Relaxed structures from a DFT study of these cases:
- Hf(NO3)4 adsorbed on a full inhibitor layer of acetylacetone (enol) (bound by Hacac + NH2* → C5H7O2* + NH3; 3.4 per nm²) on amorphous Si3N4 with 4.3 NH2 and 4.3 NH per nm²
- the reaction [C5H7O2]* + Hf(NO3)4 → NO3* + [C5H7O2]Hf(NO3)3 at a full inhibitor layer of acetylacetone (enol) (bound by Hacac + NH2* → C5H7O2* + NH3; 3.4 per nm²) on amorphous Si3N4 with 4.3 NH2 and 4.3 NH per nm²
- the reaction N-H* + Hf(NO3)4 → N-Hf(NO3)3* + HNO3 at a full inhibitor layer of acetylacetone (enol) (bound by Hacac + NH2* → C5H7O2* + NH3; 3.4 per nm²) on amorphous Si3N4 with 4.3 NH2 and 4.3 NH per nm²
- Hf(NO3)4 adsorbed on a full inhibitor layer of acetylacetone (enol) (bound by Hacac + NH2* → C5H7O2* + NH3; 3.4 per nm²), less one molecule per cell, on amorphous Si3N4 with 4.3 NH2 and 4.3 NH per nm²
- the reaction N-H* + Hf(NO3)4 → N-Hf(NO3)3* + HNO3 at a full inhibitor layer of acetylacetone (enol) (bound by Hacac + NH2* → C5H7O2* + NH3; 3.4 per nm²), less one molecule per cell, on amorphous Si3N4 with 4.3 NH2 and 4.3 NH per nm²
- the reaction [C5H7O2]* + Hf(NO3)4 → NO3* + [C5H7O2]Hf(NO3)3 at a full inhibitor layer of acetylacetone (enol) (bound by Hacac + NH2* → C5H7O2* + NH3; 3.4 per nm²), less one molecule per cell, on amorphous Si3N4 with 4.3 NH2 and 4.3 NH per nm²

They can include metastable forms and reference structures, such as a clean host or a free molecule. Learned potentials proposed many of the starting structures, and made any amorphous part.

A slab (C15H43HfN47O18Si31), relaxed in r2SCAN+rVV10 with the first 39 atoms held:
155
Lattice="10.7284 0 0 0.5929 10.8538 0 0 0 30" pbc="T T F"
H 2.188 4.547 6
H 5.754 2.33 6.18
H 10.494 4.261 6.169
H 3.997 7.335 6.398
H 6.981 8.052 6.417
H 3.483 2.948 6.589
H 6.258 10.457 6.727
H 5.228 4.859 6.786
Si 1.007 4.577 6.898
H 1.956 8.568 7.009
H 10.335 1.802 7.178
N 3.734 6.919 7.282
Si 5.192 1.868 7.478
N 3.711 2.662 7.536
N 8.811 6.255 7.483
H 2.967 10.382 7.474
N 5.474 0.144 7.553
H 8.732 0.884 7.606
H 11.187 8.916 7.608
N 0.959 6.191 7.706
Si 7.428 7.49 7.714
N 8.138 0.096 7.828
Si 4.791 5.75 7.882
Si 2.231 7.385 7.867
N 10.335 8.554 8.019
N 1.193 3.546 8.275
Si 10.277 6.88 8.401
N 3.258 10.443 8.433
Si 10.619 2.415 8.501
N 6.178 6.616 8.522
Si 6.697 0.455 8.707
N 6.376 2.136 8.839
Si 2.889 3.427 8.774
Si 9.291 9.658 8.783
Si 8.696 4.95 8.914
N 7.897 8.588 8.904
N 9.094 3.269 8.985
N 3.942 4.813 9.137
N 2.371 7.853 9.543
Si 2.26 0.795 9.61
N 0.539 1.131 9.551
Si 3.487 9.262 9.634
Si 7.5 3.025 9.84
N 9.793 5.968 9.788
N 7.276 4.739 9.897
N 3.067 2.265 10.001
N 4.987 8.644 10.021
Si 6.647 8.918 10.041
Si 6.427 6.2 10.217
N 7.108 10.531 10.347
N 9.651 10.513 10.316
Si 3.934 5.097 10.825
N 3.424 10.567 10.804
Si 10.534 0.256 10.89
Si 1.966 7.076 11.108
N 7.046 7.588 11.097
N 5.013 6.293 11.24
N 2.315 5.347 11.318
N 7.8 2.44 11.451
Si 10.024 5.759 11.452
Si 8.43 10.342 11.515
Si 3.678 2.446 11.61
N 4.658 3.786 11.574
Si 4.709 7.953 11.632
N 0.973 9.686 11.632
N 11.107 7.06 11.742
N 10.519 4.117 11.789
N 3.039 7.993 12.143
N 4.752 1.263 12.23
Si 4.396 10.695 12.248
N 10.508 1.363 12.25
Si 9.439 2.774 12.287
Si 1.424 4.242 12.341
H 5.168 3.986 12.432
Si 10.647 8.571 12.433
N 8.965 8.864 12.373
Si 6.47 1.77 12.548
N 8.725 6.036 12.535
Si 7.923 7.518 12.535
N 2.235 2.716 12.588
N 5.282 9.272 12.624
N 7.404 0.388 12.911
Si 2.153 9.351 12.864
Si 1.297 1.375 13.163
H 8.547 5.317 13.231
N 2.953 10.835 13.307
H 5.224 9.035 13.625
H 7.797 10.648 13.705
N 6.191 2.886 13.81
N 9.036 3.233 13.878
O 1.203 4.862 13.892
H 3.582 6.21 13.862
O 7.004 7.582 13.933
N 0.875 8.781 13.887
H 3.834 4.467 13.973
H 6.938 3.449 14.192
H 9.7 3.798 14.409
H 8.654 2.537 14.5
H 5.456 2.695 14.474
C 3.474 5.343 14.519
H 1.009 8.06 14.585
O 0.741 1.652 14.718
C 2.046 5.161 14.883
H 9.33 8.573 15.022
H 9.305 6.808 15.098
O 4.42 8.267 15.104
H 9.805 0.207 15.217
H 3.07 2.738 15.195
C 7.384 7.74 15.214
H 4.096 5.485 15.397
C 8.845 7.715 15.497
H 3.29 1.049 15.648
H 8.306 1.006 15.762
C 1.326 1.745 15.894
C 2.792 1.983 15.93
O 10.032 4.788 15.982
C 9.208 0.477 16.08
C 5.037 7.964 16.127
C 1.613 5.303 16.165
C 6.482 7.893 16.217
O 6.098 4.531 16.434
H 9.031 7.756 16.569
H 9.451 10.428 16.588
C 10.993 5.125 16.672
H 3.125 2.285 16.921
H 2.373 5.561 16.89
C 0.569 1.65 17.035
O 7.56 3.023 17.03
C 9.935 1.276 17.112
O 6.074 0.784 17.15
N 6.465 3.667 17.183
H 6.9 7.897 17.217
H 3.24 7.862 17.288
C 4.294 7.613 17.39
H 4.409 6.541 17.579
O 4.801 10.579 17.564
N 5.155 0.35 17.942
H 1.032 1.934 17.971
C 10.81 5.38 18.147
O 9.314 1.545 18.187
O 5.8 3.296 18.214
H 4.716 8.13 18.252
H 9.761 5.287 18.417
H 0.457 6.37 18.42
H 0.662 4.657 18.728
O 8.312 10.312 18.744
Hf 7.288 1.688 18.822
O 5.348 0.666 19.169
O 8.182 3.45 19.784
N 8.852 10.286 19.915
O 9.344 9.31 20.39
O 8.211 0.571 20.506
O 6.462 2.548 20.69
N 7.327 3.495 20.76
O 7.346 4.321 21.612

A slab (C15H43HfN47O18Si31), relaxed in r2SCAN+rVV10 with the first 39 atoms held:
155
Lattice="10.7284 0 0 0.5929 10.8538 0 0 0 30" pbc="T T F"
H 2.188 4.547 6
H 5.754 2.33 6.18
H 10.494 4.261 6.169
H 3.997 7.335 6.398
H 6.981 8.052 6.418
H 3.483 2.948 6.589
H 6.258 10.457 6.727
H 5.228 4.859 6.786
Si 1.007 4.577 6.898
H 1.956 8.568 7.009
H 10.335 1.802 7.178
N 3.734 6.919 7.282
Si 5.192 1.868 7.478
N 3.711 2.662 7.536
N 8.811 6.255 7.483
H 2.967 10.382 7.474
N 5.474 0.144 7.553
H 8.732 0.884 7.606
H 11.187 8.916 7.608
N 0.959 6.191 7.706
Si 7.428 7.49 7.714
N 8.138 0.096 7.828
Si 4.791 5.75 7.882
Si 2.231 7.385 7.867
N 10.335 8.554 8.019
N 1.193 3.546 8.275
Si 10.277 6.88 8.401
N 3.258 10.443 8.433
Si 10.619 2.415 8.501
N 6.178 6.616 8.522
Si 6.697 0.455 8.707
N 6.376 2.136 8.839
Si 2.889 3.427 8.774
Si 9.291 9.658 8.783
Si 8.696 4.95 8.914
N 7.897 8.588 8.904
N 9.094 3.269 8.985
N 3.942 4.813 9.137
N 2.371 7.853 9.543
N 0.545 1.136 9.549
Si 2.264 0.795 9.614
Si 3.489 9.26 9.631
Si 7.5 3.025 9.845
N 9.784 5.973 9.791
N 7.275 4.739 9.894
N 3.063 2.269 10.008
N 4.984 8.625 9.998
Si 6.641 8.925 10.037
Si 6.429 6.199 10.219
N 7.106 10.535 10.336
N 9.648 10.537 10.302
Si 3.937 5.087 10.827
N 3.428 10.561 10.805
Si 10.528 0.27 10.88
Si 1.973 7.07 11.101
N 7.028 7.599 11.109
N 5.018 6.282 11.247
N 2.317 5.343 11.31
N 7.798 2.447 11.458
Si 10.019 5.765 11.452
Si 8.432 10.356 11.503
Si 3.662 2.446 11.627
N 4.641 3.785 11.601
Si 4.728 7.946 11.62
N 0.973 9.694 11.608
N 0.388 7.056 11.734
N 10.511 4.126 11.803
N 3.05 7.994 12.131
N 4.738 1.265 12.236
N 10.49 1.368 12.244
Si 9.428 2.78 12.297
Si 1.426 4.243 12.338
N 8.984 8.871 12.319
Si 4.383 10.706 12.26
Si 10.653 8.574 12.407
H 5.136 3.969 12.474
N 8.702 6.039 12.528
Si 7.946 7.542 12.53
Si 6.459 1.756 12.55
N 2.213 2.711 12.604
N 5.261 9.282 12.589
Si 2.15 9.355 12.832
N 7.38 0.368 12.901
Si 1.268 1.37 13.178
N 2.936 10.835 13.308
H 8.755 5.486 13.376
H 5.803 9.283 13.445
H 3.727 6.052 13.731
H 7.748 10.643 13.706
N 6.213 2.895 13.794
N 9.076 3.226 13.915
O 1.228 4.913 13.864
N 0.886 8.757 13.861
O 7.159 7.841 13.96
H 7.05 3.366 14.117
H 6.39 5.321 14.243
H 9.726 3.859 14.375
H 3.811 4.406 14.361
H 1.033 7.985 14.501
H 8.751 2.539 14.58
H 5.648 2.601 14.58
C 3.47 5.42 14.587
O 0.671 1.561 14.724
C 2 5.451 14.802
H 9.209 0.738 14.992
C 6.587 7.275 15.028
C 6.736 5.81 15.157
O 6.214 10.252 15.162
H 7.793 5.564 15.3
H 10.405 10.02 15.324
H 3.268 1.631 15.422
O 9.886 5.622 15.475
H 3.995 5.791 15.462
H 2.52 3.188 15.78
C 9.831 10.841 15.779
C 1.214 1.537 15.929
C 1.447 6.024 15.907
C 5.905 8.022 15.937
C 5.683 9.454 15.946
H 6.176 5.418 16.003
H 8.827 10.508 16.036
C 2.557 2.139 16.083
C 10.753 6.15 16.175
H 3.686 9.899 16.486
H 2.132 6.45 16.629
O 5.448 2.909 16.732
H 5.482 7.468 16.765
C 9.951 0.462 16.988
C 0.515 1.047 16.999
C 4.678 9.945 16.953
H 2.915 2.083 17.106
H 4.292 0.125 17.218
O 7.42 2.104 17.236
H 10.728 8.028 17.203
C 10.374 7.003 17.356
N 6.177 2.323 17.491
H 9.295 7.005 17.496
H 4.659 9.331 17.852
H 0.951 1.187 17.979
O 9.393 0.266 18.115
H 10.854 6.636 18.266
O 7.315 10.307 18.359
O 5.797 1.874 18.615
O 9.507 2.667 19.025
O 7.557 8.237 19.017
N 7.834 9.396 19.116
Hf 7.863 1.161 19.24
N 8.825 3.665 19.464
O 9.256 4.774 19.554
O 7.624 3.336 19.782
O 8.658 9.867 19.967
O 6.608 1.01 21.037
O 8.733 1.259 21.252
N 7.601 1.101 21.86
O 7.489 1.051 23.04

A slab (C15H43HfN47O18Si31), relaxed in r2SCAN+rVV10 with the first 39 atoms held:
155
Lattice="10.7284 0 0 0.5929 10.8538 0 0 0 30" pbc="T T F"
H 2.188 4.547 6
H 5.754 2.33 6.18
H 10.494 4.261 6.169
H 3.997 7.335 6.398
H 6.981 8.052 6.417
H 3.483 2.948 6.589
H 6.258 10.457 6.727
H 5.228 4.859 6.786
Si 1.007 4.577 6.898
H 1.956 8.568 7.009
H 10.335 1.802 7.178
N 3.734 6.919 7.282
Si 5.192 1.868 7.478
N 3.711 2.662 7.536
N 8.811 6.255 7.483
H 2.967 10.382 7.474
N 5.474 0.144 7.553
H 8.732 0.884 7.606
H 11.187 8.916 7.608
N 0.959 6.191 7.706
Si 7.428 7.49 7.714
N 8.138 0.096 7.828
Si 4.791 5.75 7.882
Si 2.231 7.385 7.867
N 10.335 8.554 8.019
N 1.193 3.546 8.275
Si 10.277 6.88 8.401
N 3.258 10.443 8.433
Si 10.619 2.415 8.501
N 6.178 6.616 8.522
Si 6.697 0.455 8.707
N 6.376 2.136 8.839
Si 2.889 3.427 8.774
Si 9.291 9.658 8.783
Si 8.696 4.95 8.914
N 7.897 8.588 8.904
N 9.094 3.269 8.985
N 3.942 4.813 9.137
N 2.371 7.853 9.543
Si 2.257 0.794 9.611
N 0.537 1.134 9.558
Si 3.487 9.262 9.634
Si 7.499 3.026 9.841
N 9.795 5.966 9.786
N 7.276 4.739 9.895
N 3.067 2.262 9.997
N 4.987 8.643 10.022
Si 6.647 8.918 10.042
Si 6.427 6.2 10.218
N 7.108 10.531 10.347
N 9.651 10.513 10.32
Si 3.935 5.095 10.825
N 3.424 10.566 10.804
Si 10.529 0.263 10.899
Si 1.968 7.074 11.108
N 7.045 7.589 11.098
N 5.014 6.29 11.241
N 2.317 5.345 11.319
Si 10.027 5.759 11.45
N 7.796 2.444 11.453
Si 8.429 10.34 11.518
Si 3.678 2.443 11.606
N 4.66 3.781 11.566
Si 4.712 7.951 11.633
N 0.97 9.692 11.642
N 11.108 7.061 11.737
N 10.523 4.116 11.788
N 3.04 7.991 12.141
N 4.751 1.259 12.226
Si 4.396 10.691 12.248
N 10.503 1.37 12.264
Si 9.431 2.782 12.292
Si 1.427 4.239 12.342
H 5.166 3.98 12.425
Si 10.648 8.569 12.435
N 8.965 8.863 12.378
Si 6.465 1.769 12.545
N 8.728 6.035 12.529
Si 7.925 7.514 12.536
N 2.237 2.713 12.584
N 5.283 9.269 12.625
N 7.401 0.39 12.911
Si 2.155 9.347 12.867
Si 1.3 1.374 13.169
H 8.555 5.303 13.215
N 2.955 10.83 13.307
H 5.232 9.032 13.626
H 7.808 10.658 13.715
N 6.168 2.882 13.806
N 9.016 3.291 13.865
H 3.837 4.467 13.93
O 1.208 4.858 13.896
H 3.584 6.212 13.897
O 7.002 7.568 13.93
N 0.882 8.761 13.89
H 6.857 3.519 14.174
H 9.708 3.801 14.417
H 5.423 2.691 14.458
H 8.492 2.701 14.494
C 3.485 5.317 14.518
H 1.024 8.022 14.567
O 0.777 1.645 14.73
C 2.061 5.117 14.891
H 9.343 8.453 15.018
H 9.193 1.063 15.082
H 9.28 6.69 15.136
O 4.421 8.239 15.109
H 3.094 2.745 15.227
C 7.379 7.674 15.218
H 4.121 5.421 15.393
C 8.837 7.617 15.509
H 10.6 10.447 15.488
H 3.363 1.041 15.605
C 9.356 0.369 15.904
C 1.386 1.672 15.903
C 2.845 1.95 15.929
O 10.06 4.696 16.031
C 5.03 7.895 16.124
C 1.648 5.192 16.185
C 6.473 7.802 16.22
H 9.001 10.787 16.219
O 6.214 4.318 16.487
H 9.019 7.685 16.58
C 0.317 4.963 16.717
H 3.183 2.215 16.929
H 2.423 5.409 16.909
C 0.647 1.465 17.035
O 7.629 2.728 16.987
O 6.007 0.608 17.09
C 10.019 1.045 17.055
N 6.573 3.422 17.202
H 6.886 7.77 17.221
H 3.219 7.726 17.26
C 4.281 7.517 17.376
O 4.697 10.486 17.544
H 4.438 6.452 17.578
N 5.109 0.173 17.904
H 1.102 1.671 17.994
O 9.38 1.19 18.14
C 10.914 5.077 18.215
H 4.671 8.055 18.24
O 5.936 3.06 18.253
H 9.925 4.758 18.534
H 0.351 6.114 18.524
O 8.284 9.98 18.476
H 0.948 4.478 18.72
Hf 7.349 1.354 18.753
O 5.39 0.389 19.136
N 8.817 9.828 19.639
O 8.336 3.04 19.771
O 9.268 8.793 20.024
O 8.215 0.055 20.334
O 6.614 2.152 20.682
N 7.508 3.07 20.77
O 7.574 3.858 21.656

A slab (C15H43N43O6Si31), relaxed in r2SCAN+rVV10 with the first 39 atoms held:
138
Lattice="10.7284 0 0 0.5929 10.8538 0 0 0 27.5" pbc="T T F"
H 2.188 4.547 6
H 5.754 2.33 6.18
H 10.494 4.261 6.169
H 3.997 7.335 6.398
H 6.981 8.052 6.417
H 3.483 2.948 6.589
H 6.258 10.457 6.727
H 5.228 4.859 6.786
Si 1.007 4.577 6.898
H 1.956 8.568 7.009
H 10.335 1.802 7.178
N 3.734 6.919 7.282
Si 5.192 1.868 7.478
N 3.711 2.662 7.536
N 8.811 6.255 7.483
H 2.967 10.382 7.474
N 5.474 0.144 7.553
H 8.732 0.884 7.605
H 11.187 8.916 7.608
N 0.959 6.191 7.706
Si 7.428 7.49 7.714
N 8.138 0.096 7.828
Si 4.791 5.75 7.882
Si 2.231 7.385 7.867
N 10.335 8.554 8.019
N 1.193 3.546 8.275
Si 10.277 6.88 8.401
N 3.258 10.443 8.433
Si 10.619 2.415 8.501
N 6.178 6.616 8.522
Si 6.697 0.455 8.707
N 6.376 2.136 8.839
Si 2.889 3.427 8.774
Si 9.291 9.658 8.783
Si 8.696 4.95 8.914
N 7.897 8.588 8.904
N 9.094 3.269 8.985
N 3.942 4.813 9.137
N 2.371 7.853 9.543
N 0.536 1.125 9.546
Si 2.257 0.796 9.61
Si 3.486 9.263 9.633
Si 7.5 3.029 9.84
N 9.793 5.967 9.79
N 7.274 4.742 9.889
N 3.063 2.267 10.003
N 4.986 8.641 10.015
Si 6.646 8.922 10.042
Si 6.428 6.2 10.213
N 9.653 10.489 10.319
N 7.111 10.533 10.355
Si 3.938 5.091 10.826
N 3.42 10.567 10.804
Si 10.531 0.248 10.889
Si 1.966 7.07 11.106
N 7.051 7.587 11.092
N 5.016 6.291 11.238
N 2.317 5.34 11.313
N 7.798 2.468 11.451
Si 10.024 5.755 11.455
Si 8.432 10.318 11.526
Si 3.672 2.446 11.616
N 4.655 3.785 11.588
Si 4.701 7.949 11.623
N 0.974 9.683 11.646
N 11.109 7.051 11.745
N 10.518 4.121 11.806
N 3.038 7.984 12.141
N 4.751 1.264 12.227
N 10.506 1.361 12.235
Si 4.393 10.699 12.243
Si 9.439 2.764 12.291
Si 1.431 4.234 12.34
H 5.165 3.985 12.446
Si 10.658 8.561 12.444
N 8.977 8.847 12.386
Si 6.475 1.761 12.545
N 8.722 6.03 12.542
Si 7.926 7.515 12.526
N 2.228 2.707 12.595
N 5.283 9.273 12.597
N 7.368 0.353 12.889
Si 2.158 9.342 12.872
Si 1.279 1.368 13.182
H 8.523 5.312 13.229
N 2.955 10.83 13.314
H 5.274 9.043 13.592
H 7.65 0.062 13.815
N 6.231 2.88 13.819
H 3.734 5.983 13.777
N 9.059 3.137 13.918
O 1.251 4.882 13.894
O 6.984 7.575 13.926
N 0.89 8.753 13.896
H 3.853 4.253 14.12
H 7.088 3.281 14.196
H 9.694 3.778 14.392
H 8.967 2.317 14.517
H 5.578 2.606 14.539
C 3.547 5.217 14.534
H 1.038 8.009 14.567
O 0.72 1.657 14.717
C 2.101 5.168 14.87
H 9.305 6.971 15.017
O 4.356 8.178 15.019
H 9.252 8.738 15.112
C 7.344 7.806 15.187
H 4.156 5.441 15.406
H 3.192 1.026 15.538
C 8.802 7.815 15.492
O 8.981 0.618 15.599
C 1.138 1.331 15.932
O 10.063 4.928 15.968
H 2.782 2.666 16.059
C 1.66 5.399 16.141
C 4.995 8.191 16.072
C 2.573 1.606 16.23
C 6.428 8.044 16.174
C 9.63 0.407 16.621
C 0.306 5.28 16.634
H 8.974 7.761 16.565
C 0.282 0.801 16.845
H 2.421 5.668 16.863
H 6.846 8.155 17.167
H 3.204 8.563 17.183
H 2.829 1.347 17.255
C 4.26 8.389 17.382
H 8.557 10.25 17.514
H 0.694 0.585 17.823
C 9.576 10.524 17.778
H 4.679 9.235 17.933
H 4.378 7.507 18.018
H 10.15 9.629 18.031
C 10.853 5.614 18.102
H 0.505 6.616 18.318
H 9.801 5.549 18.366
H 8.976 0.304 18.668
H 0.698 4.917 18.717

A slab (C15H42HfN46O15Si31), relaxed in r2SCAN+rVV10 with the first 39 atoms held:
150
Lattice="10.7284 0 0 0.5929 10.8538 0 0 0 30" pbc="T T F"
H 2.188 4.547 6
H 5.754 2.33 6.18
H 10.494 4.261 6.169
H 3.997 7.335 6.398
H 6.981 8.052 6.417
H 3.483 2.948 6.589
H 6.258 10.457 6.727
H 5.228 4.859 6.786
Si 1.007 4.577 6.898
H 1.956 8.568 7.009
H 10.335 1.802 7.178
N 3.734 6.919 7.282
Si 5.192 1.868 7.478
N 3.711 2.662 7.536
N 8.811 6.255 7.483
H 2.967 10.382 7.474
N 5.474 0.144 7.553
H 8.732 0.884 7.606
H 11.187 8.916 7.608
N 0.959 6.191 7.706
Si 7.428 7.49 7.714
N 8.138 0.096 7.828
Si 4.791 5.75 7.882
Si 2.231 7.385 7.867
N 10.335 8.554 8.019
N 1.193 3.546 8.275
Si 10.277 6.88 8.401
N 3.258 10.443 8.433
Si 10.619 2.415 8.501
N 6.178 6.616 8.522
Si 6.697 0.455 8.707
N 6.376 2.136 8.839
Si 2.889 3.427 8.774
Si 9.291 9.658 8.783
Si 8.696 4.95 8.914
N 7.897 8.588 8.904
N 9.094 3.269 8.985
N 3.942 4.813 9.137
N 2.371 7.853 9.543
Si 2.253 0.796 9.616
N 0.534 1.15 9.585
Si 3.48 9.263 9.635
N 9.801 5.959 9.783
Si 7.509 3.024 9.854
N 7.28 4.74 9.907
N 3.061 2.268 10.004
N 4.979 8.637 10.005
Si 6.636 8.92 10.03
Si 6.42 6.197 10.21
N 7.101 10.531 10.336
N 9.649 10.533 10.318
Si 3.929 5.088 10.824
N 3.43 10.568 10.799
Si 10.529 0.264 10.923
Si 1.958 7.073 11.103
N 7.027 7.589 11.086
N 5.01 6.283 11.237
N 2.304 5.335 11.3
Si 10.027 5.751 11.447
N 7.805 2.465 11.485
Si 8.423 10.338 11.503
Si 3.655 2.435 11.622
N 4.63 3.779 11.591
Si 4.707 7.947 11.616
N 0.987 9.672 11.6
N 11.1 7.055 11.74
N 10.511 4.102 11.789
N 3.039 7.981 12.134
N 4.741 1.262 12.238
Si 4.391 10.69 12.244
N 10.487 1.34 12.339
Si 1.424 4.209 12.304
N 8.966 8.858 12.343
Si 9.438 2.755 12.377
H 5.161 3.969 12.439
Si 10.648 8.579 12.425
Si 6.46 1.755 12.542
N 8.739 6.055 12.545
Si 7.917 7.535 12.511
N 2.203 2.685 12.603
N 5.285 9.269 12.6
N 7.377 0.367 12.885
Si 2.155 9.343 12.862
H 8.263 5.28 12.987
Si 1.281 1.34 13.263
N 2.966 10.813 13.306
H 5.227 9.027 13.596
H 3.781 6.141 13.692
H 7.849 10.659 13.717
N 6.225 2.913 13.775
O 1.271 4.896 13.862
O 6.973 7.58 13.893
N 0.864 8.807 13.851
N 9.188 3.296 14.004
H 9.554 4.25 13.96
H 3.834 4.395 13.973
H 7.057 3.384 14.104
C 3.568 5.353 14.418
H 5.604 2.698 14.542
C 2.124 5.36 14.739
H 0.894 8.33 14.736
H 3.489 2.098 14.783
O 0.901 1.504 14.903
H 9.336 7.178 14.991
O 4.325 8.195 15.021
H 9.181 8.941 15.021
C 7.332 7.889 15.149
H 4.179 5.532 15.3
C 8.784 8.009 15.434
O 8.807 1.024 15.489
O 6.868 0.085 15.846
C 3.052 2.148 15.782
N 7.623 1.018 15.944
C 1.846 1.272 15.863
O 7.499 4.649 15.912
O 10.187 5.058 15.879
H 2.753 3.185 15.963
C 1.674 5.843 15.951
Hf 9.187 3.178 16.084
C 6.422 8.106 16.135
C 4.984 8.174 16.065
H 3.802 1.865 16.517
O 7.275 2.124 16.504
C 0.376 5.71 16.471
H 8.965 8.045 16.505
H 2.413 6.314 16.583
O 11.156 9.828 16.566
C 1.709 0.423 16.907
H 6.849 8.271 17.115
N 7.357 4.826 17.179
H 3.213 8.381 17.246
O 0.282 3.231 17.349
C 1.274 10.31 17.303
C 4.28 8.236 17.398
H 2.518 0.508 17.624
H 10.818 7.451 17.622
O 6.462 5.463 17.657
C 10.815 6.367 17.78
O 9.53 1.817 17.946
O 8.264 4.245 17.87
H 4.464 7.313 17.957
H 4.68 9.053 18.003
H 9.852 6.056 18.177
N 10.61 2.404 18.261
H 0.876 6.142 18.499
C 1.328 9.916 18.767
H 0.802 8.976 18.923
H 2.348 9.846 19.145
O 0.477 2.24 19.285
H 0.823 10.689 19.352

A slab (C15H43N43O6Si31), relaxed in r2SCAN+rVV10 with the first 39 atoms held:
138
Lattice="10.7284 0 0 0.5929 10.8538 0 0 0 27.5" pbc="T T F"
H 2.188 4.547 6
H 5.754 2.33 6.18
H 10.494 4.261 6.169
H 3.997 7.335 6.398
H 6.981 8.052 6.417
H 3.483 2.948 6.589
H 6.258 10.457 6.727
H 5.228 4.859 6.786
Si 1.007 4.577 6.898
H 1.956 8.568 7.009
H 10.335 1.802 7.178
N 3.734 6.919 7.282
Si 5.192 1.868 7.478
N 3.711 2.662 7.536
N 8.811 6.255 7.483
H 2.967 10.382 7.474
N 5.474 0.144 7.553
H 8.732 0.884 7.605
H 11.187 8.916 7.608
N 0.959 6.191 7.706
Si 7.428 7.49 7.714
N 8.138 0.096 7.828
Si 4.791 5.75 7.882
Si 2.231 7.385 7.867
N 10.335 8.554 8.019
N 1.193 3.546 8.275
Si 10.277 6.88 8.401
N 3.258 10.443 8.433
Si 10.619 2.415 8.501
N 6.178 6.616 8.522
Si 6.697 0.455 8.707
N 6.376 2.136 8.839
Si 2.889 3.427 8.774
Si 9.291 9.658 8.783
Si 8.696 4.95 8.914
N 7.897 8.588 8.904
N 9.094 3.269 8.985
N 3.942 4.813 9.137
N 2.371 7.853 9.543
Si 2.259 0.795 9.613
N 0.539 1.132 9.552
Si 3.485 9.262 9.633
Si 7.5 3.027 9.842
N 9.793 5.968 9.79
N 7.275 4.742 9.894
N 3.066 2.267 10.004
N 4.981 8.632 10.005
Si 6.638 8.926 10.034
Si 6.424 6.2 10.213
N 7.107 10.534 10.339
N 9.651 10.512 10.311
Si 3.939 5.089 10.827
N 3.417 10.562 10.808
Si 10.53 0.258 10.891
Si 1.969 7.077 11.106
N 7.029 7.595 11.095
N 5.016 6.286 11.247
N 2.321 5.347 11.317
N 7.798 2.461 11.454
Si 10.034 5.756 11.453
Si 8.432 10.334 11.509
Si 3.673 2.444 11.618
N 4.656 3.784 11.594
Si 4.725 7.952 11.627
N 0.965 9.68 11.622
N 0.385 7.055 11.746
N 10.525 4.12 11.806
N 3.047 7.997 12.14
N 4.747 1.262 12.232
N 10.505 1.361 12.251
Si 9.439 2.765 12.298
Si 1.437 4.236 12.34
Si 4.381 10.705 12.257
Si 10.645 8.567 12.438
N 8.965 8.847 12.359
Si 6.474 1.754 12.545
H 5.141 3.981 12.467
N 8.732 6.033 12.541
Si 7.927 7.509 12.518
N 2.23 2.71 12.595
N 5.266 9.285 12.594
N 7.416 0.381 12.887
Si 2.143 9.357 12.851
Si 1.275 1.379 13.196
H 8.532 5.3 13.211
N 2.936 10.835 13.314
H 5.736 9.275 13.498
H 3.686 6.148 13.647
H 7.847 10.689 13.725
N 6.216 2.859 13.836
N 9.063 3.186 13.915
O 1.27 4.886 13.893
O 6.985 7.638 13.885
N 0.878 8.769 13.881
H 7.091 3.226 14.207
H 3.92 4.51 14.254
H 9.729 3.819 14.356
C 3.523 5.496 14.508
H 8.947 2.408 14.563
H 5.647 2.466 14.577
H 6.372 5.262 14.591
H 1.002 8.037 14.568
O 0.724 1.695 14.734
C 2.068 5.415 14.806
H 3.175 2.644 15.1
O 6.431 10.152 15.072
C 6.935 7.224 15.151
H 7.996 5.384 15.29
C 6.97 5.756 15.357
H 4.073 5.893 15.36
H 3.222 0.98 15.637
O 10.03 5.228 15.834
C 1.333 1.922 15.891
C 2.825 1.969 15.885
C 1.565 5.906 15.976
C 6.738 9.546 16.103
C 6.833 8.103 16.187
H 6.595 5.487 16.345
O 9.104 1.613 16.361
C 10.909 5.88 16.392
H 2.274 6.384 16.64
H 3.215 2.293 16.848
C 0.614 2.106 17.031
H 7.365 0.044 17.174
C 9.904 2.01 17.205
H 6.846 7.667 17.177
C 7.029 10.343 17.348
H 10.781 7.781 17.386
H 5.649 0.231 17.491
C 10.57 6.729 17.599
H 9.516 6.614 17.845
H 1.188 2.356 17.916
H 7.133 9.729 18.241
H 0.457 6.447 18.457
H 8.319 2.337 18.61
C 9.402 2.426 18.574
H 9.694 3.459 18.78
H 9.849 1.803 19.354
